Relaxed surfaces of Ag2Ge13O24 (P21/c)

Miller indices refer to the conventional cell with roughly a = 34.9 Å, b = 4.4 Å, c = 5.3 Å, beta = 92.0°. A slab's termination, or an adsorbate's site, needn't be the most stable one. Unless it was free, the lattice is the bulk crystal's, which may come from another functional.

A (31-1) slab (16 Ag, 104 Ge and 192 O atoms), relaxed in PBEsol with the first 190 atoms held:
312
Lattice="6.9246 0 0 -2.7723 35.911 0 0 0 30.6382" pbc="T T F"
Ag 1.89 18.82 11.442
Ge 0.186 7.774 11.459
Ge 3.648 7.774 11.459
Ge 0.855 21.205 11.476
O 1.896 8.576 11.557
O -1.719 30.463 11.574
O -0.313 9.582 11.712
O -0.845 21.987 11.663
O 0.609 1.135 11.767
Ge 1.398 10.368 11.821
Ge 4.866 10.366 11.814
O 3.91 23.025 11.822
O 3.113 11.165 11.908
Ge -1.312 23.831 11.884
Ge 2.166 23.826 11.865
O -0.504 33.056 11.932
O 0.415 24.601 11.981
O 1.824 3.728 12.125
O 0.905 12.184 12.076
O -1.793 25.62 12.149
Ge -0.847 12.959 12.192
Ge 2.632 12.954 12.173
O 4.334 13.76 12.236
Ge -0.079 26.417 12.236
Ge 3.378 26.419 12.243
O 1.632 27.203 12.345
O 0.711 35.65 12.29
O 2.165 14.798 12.394
O 3.039 6.322 12.483
O -0.576 28.209 12.5
O 4.698 2.333 12.648
Ge 0.465 15.58 12.581
Ge 3.902 15.588 12.61
Ag -0.571 17.965 12.615
Ge 1.134 29.01 12.598
Ge 4.596 29.01 12.598
O 2.847 29.797 12.705
O 4.254 8.917 12.84
O 1.576 22.308 12.873
O 0.639 30.803 12.858
O 5.913 4.927 13.006
Ge -1.113 31.602 12.957
Ge 2.35 31.602 12.956
Ag 3.897 19.269 13.133
O 4.063 32.392 13.062
O 5.462 11.508 13.201
O 1.854 33.397 13.215
O 2.766 24.943 13.271
Ge 0.103 34.193 13.315
Ge 3.566 34.193 13.315
O 0.203 7.521 13.363
O -1.646 34.985 13.419
O 5.842 0.08 13.572
O -0.274 14.113 13.567
O 3.991 27.544 13.628
Ge 0.629 0.874 13.674
Ge 4.092 0.874 13.674
O 1.42 10.115 13.72
O 2.341 1.668 13.776
O -1.239 23.545 13.781
O 0.133 2.673 13.929
Ge 1.845 3.465 14.033
Ge 5.308 3.465 14.032
O -1.717 30.137 13.984
O 3.557 4.262 14.133
O 2.645 12.715 14.077
O -0.051 26.151 14.147
Ag 1.515 18.389 14.214
O 1.348 5.267 14.286
O -0.502 32.732 14.342
Ge -0.4 6.057 14.39
Ge 3.061 6.057 14.392
O 4.773 6.855 14.49
O 3.835 15.35 14.475
O 1.157 28.742 14.508
O 2.564 7.861 14.643
Ge 0.815 8.648 14.75
Ge 4.277 8.648 14.75
Ag -0.943 19.694 14.733
Ge 1.509 22.071 14.737
O 0.713 35.326 14.7
O 5.988 9.45 14.847
Ge 4.946 22.079 14.767
O 2.373 31.336 14.865
O 3.779 10.455 15.002
O 3.247 22.861 14.954
O 4.7 2.008 15.058
Ge 2.033 11.24 15.105
Ge 5.49 11.242 15.111
O 1.077 23.899 15.112
O 0.28 12.039 15.198
Ge -0.667 24.7 15.156
Ge 2.779 24.705 15.175
O 3.588 33.93 15.223
O 4.506 25.475 15.272
O 5.915 4.602 15.415
O 4.996 13.058 15.367
O 2.298 26.494 15.44
Ge -0.201 13.828 15.463
Ge 3.245 13.833 15.482
O 1.501 14.634 15.526
Ge 0.545 27.293 15.534
Ge 4.013 27.291 15.527
O 0.65 0.613 15.581
O -1.201 28.077 15.636
O -0.668 15.672 15.684
O 0.206 7.196 15.773
O 3.515 29.083 15.791
O 1.865 3.207 15.938
Ge 1.069 16.462 15.901
Ge 4.557 16.454 15.872
Ag 3.521 18.839 15.905
Ge -1.699 29.884 15.888
Ge 1.763 29.884 15.888
O 0.014 30.671 15.995
O 1.421 9.791 16.13
O -2.194 31.677 16.148
O -1.257 23.182 16.164
Ge -0.483 32.475 16.246
Ge 2.979 32.476 16.248
O 3.08 5.801 16.296
Ag 1.064 20.143 16.424
O 1.23 33.265 16.352
O 2.629 12.382 16.491
O -0.979 34.271 16.505
O -0.067 25.817 16.562
Ge 0.733 35.067 16.606
Ge 4.195 35.067 16.606
O 4.295 8.395 16.654
O 2.445 35.859 16.709
O 3.009 0.953 16.862
O 3.817 14.987 16.857
O 1.158 28.418 16.918
Ge 1.259 1.748 16.964
Ge 4.721 1.748 16.964
O 5.512 10.989 17.011
O 6.433 2.542 17.066
O 2.852 24.419 17.072
O 4.225 3.547 17.219
Ge 2.475 4.339 17.323
Ge 5.937 4.339 17.323
O 2.375 31.011 17.275
O 0.724 5.136 17.424
O -0.188 13.589 17.367
O 4.041 27.024 17.437
Ag -1.318 19.263 17.505
O 5.44 6.141 17.577
O 3.59 33.606 17.633
Ge 0.228 6.931 17.682
Ge 3.691 6.93 17.681
O 1.94 7.729 17.781
O 1.002 16.224 17.765
O -1.675 29.616 17.799
O -0.269 8.735 17.934
O 0.652 0.288 17.99
Ge 1.444 9.522 18.04
Ge 4.907 9.522 18.04
Ag 3.149 20.568 18.024
Ge -1.324 22.945 18.028
O 3.155 10.324 18.138
Ge 2.113 22.952 18.057
O 0.414 23.735 18.245
O -0.46 32.21 18.156
O 1.867 2.882 18.348
O 0.946 11.329 18.293
Ge -0.799 12.114 18.395
Ge 2.657 12.115 18.402
O -1.756 24.773 18.403
Ge 3.425 25.574 18.447
O 4.372 12.912 18.489
Ge -0.054 25.579 18.465
O 0.755 34.804 18.514
O 1.673 26.349 18.562
O 3.082 5.476 18.706
O 2.164 13.932 18.657
O -0.535 27.368 18.731
Ge 0.412 14.706 18.773
Ge 3.891 14.701 18.754
O 5.593 15.507 18.817
Ge 1.18 28.165 18.818
Ge 4.636 28.166 18.824
O 4.742 1.487 18.871
O 2.891 28.951 18.927
O 3.423 16.545 18.975
O 4.297 8.07 19.064
O 0.682 29.956 19.082
Ge 1.724 17.328 19.162
Ag 0.688 19.712 19.196
Ge -1.07 30.758 19.179
Ge 2.393 30.758 19.179
O 4.959 21.739 7.162
Ge -0.155 20.845 7.318
O -1.154 24.537 7.537
O 2.212 21.643 7.676
O 0.019 27.106 7.894
Ge 3.701 20.593 8.006
O 1.191 29.669 8.263
O 0.004 22.32 8.486
Ge -1.742 23.146 8.498
O 3.387 23.899 8.509
O 2.378 32.24 8.624
Ge 1.695 23.033 8.663
O 1.238 24.83 8.665
Ge -0.577 25.687 8.802
Ag 2.393 18.463 8.873
O 4.529 26.458 8.902
O 2.397 27.399 9.035
O 3.577 34.813 8.981
Ge 2.883 25.606 9.055
Ge 0.592 28.241 9.168
O 0.631 1.482 9.336
O -1.225 29.022 9.264
Ge 4.042 28.183 9.422
O 3.577 29.978 9.396
O 4.359 21.617 9.507
Ge 1.775 30.809 9.528
Ag -0.309 19.293 9.559
O -0.035 31.598 9.624
O 1.841 4.051 9.677
Ge -1.693 30.755 9.778
O -2.153 32.554 9.758
Ge 2.971 33.381 9.887
O -1.255 24.142 10.007
O 1.166 34.179 9.98
O 3.053 6.686 10.095
Ag 0.247 16.77 10.141
Ge -0.495 33.334 10.133
O -0.95 35.136 10.115
Ge 0.021 0.047 10.238
O 5.142 0.853 10.329
O -0.036 26.701 10.335
Ge 3.482 0.005 10.488
O 3.027 1.808 10.48
O 4.257 9.234 10.508
O 1.687 22.68 10.466
Ge 1.228 2.624 10.599
O 6.353 3.436 10.69
Ag 4.419 17.788 10.695
O 1.155 29.287 10.698
Ge 4.691 2.588 10.844
O 4.238 4.395 10.825
Ge 2.442 5.212 10.911
O 5.507 11.837 10.862
O 2.811 25.3 10.853
O 0.635 6.026 10.984
O 2.357 31.874 11.058
Ge 5.904 5.172 11.2
O 5.445 6.978 11.195
O -0.247 14.591 11.218
O 4.009 27.883 11.217
Ge 4.338 21.214 11.332
O 3.563 34.461 11.416
O 5.941 4.071 19.221
Ge 5.156 17.327 19.311
O 5.496 10.65 19.42
O 2.843 23.99 19.372
O 4.057 31.556 19.442
Ge 3.598 33.361 19.438
O 0.225 6.659 19.579
Ag 5.222 20.921 19.738
O 1.942 32.506 19.654
Ge 0.136 33.322 19.728
Ge 0.66 0.035 19.795
O -0.233 13.233 19.786
O 3.999 26.71 19.771
O -1.661 34.138 19.813
O 1.429 9.246 19.938
O 3.15 35.097 19.948
Ge 4.123 0 20.04
O -1.679 29.305 20.128
O 2.324 0.815 20.158
Ge 1.87 2.619 20.151
O 0.89 15.846 20.158
O 0.21 1.77 20.309
O 2.628 11.831 20.293
Ge 5.331 2.578 20.4
O 3.531 3.399 20.523
Ge 3.076 5.202 20.506
O -0.475 31.849 20.542
O 1.415 4.355 20.658
O 3.847 14.405 20.657
Ag 3.035 19.512 20.695
Ge -0.389 5.157 20.751
O 4.736 5.981 20.878
Ge 4.278 7.782 20.862
O 2.619 6.937 21.015
O 0.738 34.483 20.961
Ge 0.81 7.732 21.11
O 5.077 16.952 21.119
O 5.934 8.558 21.239
Ge 5.47 10.356 21.218
O 4.721 1.142 21.301
O 3.814 9.514 21.375
Ge 1.998 10.303 21.468
O 0.194 11.135 21.599
Ge -0.288 12.931 21.585
O 5.929 3.724 21.656
O 4.992 12.083 21.739
Ge 3.175 12.87 21.819
O 1.359 13.704 21.946
Ge 0.875 15.493 21.94
O 0.207 6.298 22.012
O -0.775 14.65 22.161
Ge 4.324 15.421 22.22
O 2.551 16.232 22.163
O 1.4 8.871 22.372
O 2.578 11.443 22.728
O 0.431 17.117 22.719
Ge -1.374 18.026 22.669
Ge 2.193 17.93 22.835
O 3.729 13.993 23.111
O 4.687 16.667 23.513

A (110) slab (12 Ag, 78 Ge and 144 O atoms), relaxed in PBEsol with the first 135 atoms held:
234
Lattice="5.3229 0 0 -1.5587 34.9895 0 0 0 30.4481" pbc="T T F"
O 1.652 3.044 11.612
Ge 1.612 13.534 11.607
O 3.751 20.016 11.593
Ge 2.182 31.475 11.644
O 2.154 7.898 11.738
O -1.051 24.911 11.676
O 0.022 22.448 11.849
O 3.233 5.44 11.918
Ge 3.764 33.868 11.949
O 3.742 10.299 12.049
O 0.531 27.307 11.98
O 4.815 7.836 12.223
O 1.611 24.849 12.161
Ge 1.582 1.272 12.255
O 0.013 12.731 12.305
Ge 2.152 19.213 12.292
O 2.112 29.703 12.287
O 1.081 10.239 12.524
O 3.192 27.245 12.468
Ge 3.164 3.665 12.559
Ge 3.831 21.623 12.632
O 3.693 32.099 12.593
O -0.55 29.641 12.774
Ge 4.746 6.058 12.866
O 2.675 12.657 12.887
Ge 0.099 24.015 12.92
O -0.049 34.494 12.899
Ag -0.126 16.796 13.089
Ag 2.536 16.789 13.15
O 1.031 32.037 13.079
O 3.09 1.901 13.205
Ge 1.004 8.453 13.167
Ge 1.68 26.408 13.23
O 2.352 20.754 13.411
O 2.612 34.433 13.384
O 4.671 4.296 13.511
Ge 2.594 10.841 13.489
Ge 3.262 28.801 13.534
O 0.429 1.839 13.69
O 3.919 23.162 13.693
O 0.929 6.693 13.817
Ge 4.274 13.259 13.765
O -0.31 20.701 13.831
Ge -0.479 31.195 13.84
O 2.01 4.235 13.995
O 0.174 25.555 13.991
O 2.506 9.084 14.129
Ge 1.103 33.588 14.146
O 1.258 23.102 14.163
O 3.591 6.631 14.301
O 1.754 27.952 14.297
Ge 4.243 0.992 14.452
O 4.074 11.486 14.461
Ge -0.509 18.928 14.528
O 2.835 25.493 14.475
O -0.155 9.024 14.599
O 3.335 30.347 14.603
Ge 0.502 3.385 14.758
Ge 1.17 21.346 14.804
O -0.907 27.89 14.781
O 1.412 11.432 14.881
O -0.407 32.743 14.908
Ge 2.084 5.778 15.062
Ag 1.228 15.398 15.143
Ge 2.76 23.733 15.126
O 0.674 30.286 15.087
O 2.733 0.149 15.213
Ag 3.89 15.39 15.204
Ge 3.666 8.172 15.372
O 1.09 19.529 15.405
Ge -0.981 26.128 15.427
O 2.255 32.681 15.393
O 4.314 2.545 15.519
O 0.071 0.087 15.7
Ge -0.067 10.564 15.66
Ge 0.601 28.521 15.733
O 0.572 4.942 15.824
O 2.684 21.948 15.768
O 1.652 2.483 16.006
Ge 1.612 12.973 16
O 3.751 19.455 15.987
Ge 2.182 30.914 16.038
O 2.154 7.337 16.131
O -1.051 24.35 16.07
O 0.022 21.887 16.243
O 3.233 4.879 16.312
Ge 3.764 33.308 16.343
O 3.742 9.739 16.443
O 0.531 26.746 16.374
Ge 1.582 0.711 16.648
O 4.815 7.275 16.616
O 1.611 24.289 16.555
O 0.013 12.171 16.699
Ge 2.152 18.652 16.685
O 2.112 29.143 16.68
O 1.081 9.678 16.917
O 3.192 26.684 16.862
Ge 3.164 3.105 16.953
Ge 3.831 21.062 17.026
O 3.693 31.538 16.986
O -0.55 29.08 17.167
Ge 4.746 5.498 17.259
O 2.675 12.096 17.28
Ge 0.099 23.454 17.313
O -0.049 33.934 17.292
Ag -0.126 16.236 17.482
Ag 2.536 16.228 17.543
O 1.031 31.476 17.473
O 3.09 1.34 17.598
Ge 1.004 7.892 17.56
Ge 1.68 25.848 17.623
O 2.352 20.194 17.805
O 2.612 33.872 17.778
O 4.671 3.736 17.905
Ge 2.594 10.28 17.882
Ge 3.262 28.241 17.928
O 0.429 1.278 18.083
O 3.919 22.601 18.086
O 0.929 6.132 18.21
Ge 4.274 12.698 18.158
O -0.31 20.14 18.224
Ge -0.479 30.634 18.234
O 2.01 3.674 18.388
O 0.174 24.995 18.385
O 2.506 8.524 18.523
Ge 1.103 33.027 18.54
O 1.258 22.541 18.557
O 3.591 6.07 18.694
O 1.754 27.391 18.691
Ge 4.243 0.431 18.845
O 4.074 10.925 18.855
Ge -0.509 18.367 18.921
O 2.835 24.933 18.869
O -0.155 8.464 18.993
O 3.335 29.787 18.996
O 3.102 22.254 6.665
Ge 1.435 21.573 7.049
O 0.162 23.214 7.489
O 1.492 25.707 7.685
O 3.052 28.058 7.991
Ge 3.89 22.44 8.229
O -0.708 30.426 8.291
Ge 0.312 24.689 8.591
O 0.86 32.798 8.596
O 3.991 0.185 8.899
O 2.262 21.552 8.86
Ge 1.827 27.047 8.863
Ag -0.019 17.293 9.082
O 0.236 2.57 9.196
O 3.871 23.996 9.169
Ge 3.389 29.403 9.156
Ag 2.655 17.622 9.33
O -0.378 21.366 9.335
O 1.819 4.947 9.496
Ge -0.369 31.772 9.458
O 0.099 26.277 9.556
O 3.386 7.349 9.781
O 1.653 28.646 9.846
Ge 1.204 34.145 9.762
O 1.251 23.762 9.859
Ge -0.594 19.574 10.039
Ge 4.337 1.534 10.065
O -0.348 9.714 10.075
O 2.807 26.13 10.141
O 3.225 31.02 10.145
Ge 0.593 3.913 10.369
O 1.308 12.093 10.431
Ge 1.199 21.915 10.378
O -0.943 28.509 10.438
O -0.52 33.403 10.45
Ge 2.185 6.291 10.662
O 0.63 30.89 10.741
O 2.625 0.792 10.76
Ag 1.296 15.823 10.824
Ge 2.779 24.333 10.76
Ag 3.948 15.719 10.933
O 1.061 20.125 10.92
Ge 3.762 8.679 10.971
Ge -0.971 26.716 11.047
O 2.211 33.274 11.043
O 4.224 3.178 11.077
Ge 0.07 11.045 11.232
O 0.03 0.676 11.346
O 2.728 22.516 11.319
Ge 0.607 29.095 11.35
O 0.488 5.566 11.38
Ge 0.502 2.818 19.145
Ge 1.291 20.705 19.214
O -0.997 27.373 19.238
O 1.394 10.87 19.342
Ag 1.242 14.528 19.327
O -0.457 32.21 19.269
Ge 2.079 5.21 19.451
Ag 3.884 14.875 19.49
Ge 2.858 23.113 19.516
O 0.581 29.777 19.538
O 1.12 34.604 19.571
Ge 3.662 7.596 19.754
Ge -0.89 25.508 19.816
O 4.256 2.005 19.872
O 0.899 19.067 19.939
O 2.136 32.172 19.859
Ge -0.104 9.988 20.109
Ge 0.675 27.91 20.112
O 0.507 4.389 20.172
O 3.707 34.568 20.172
O 2.494 21.511 20.325
Ge 2.254 30.3 20.414
O 1.52 1.964 20.474
O 2.08 6.769 20.476
Ge 1.457 12.292 20.62
O 4.072 23.908 20.625
Ge 3.823 32.69 20.718
O 3.092 4.345 20.778
O 3.637 9.147 20.793
O 0.337 26.299 20.902
Ge 1.633 0.081 21.02
O 4.659 6.719 21.08
O -0.181 11.54 21.17
O 1.894 28.699 21.209
Ge 3.202 2.455 21.321
O 0.909 9.072 21.417
O 3.474 31.088 21.509
Ge 4.765 4.819 21.621
O -0.274 33.469 21.81
Ge 0.997 7.172 21.921
O 2.402 11.403 21.928
O 2.855 0.856 22.113
Ge 2.586 9.465 22.285
O 4.421 3.222 22.415
O 0.652 5.577 22.717
Ge 4.069 11.837 22.903
O 2.211 7.873 23.044
O 3.815 10.101 23.411
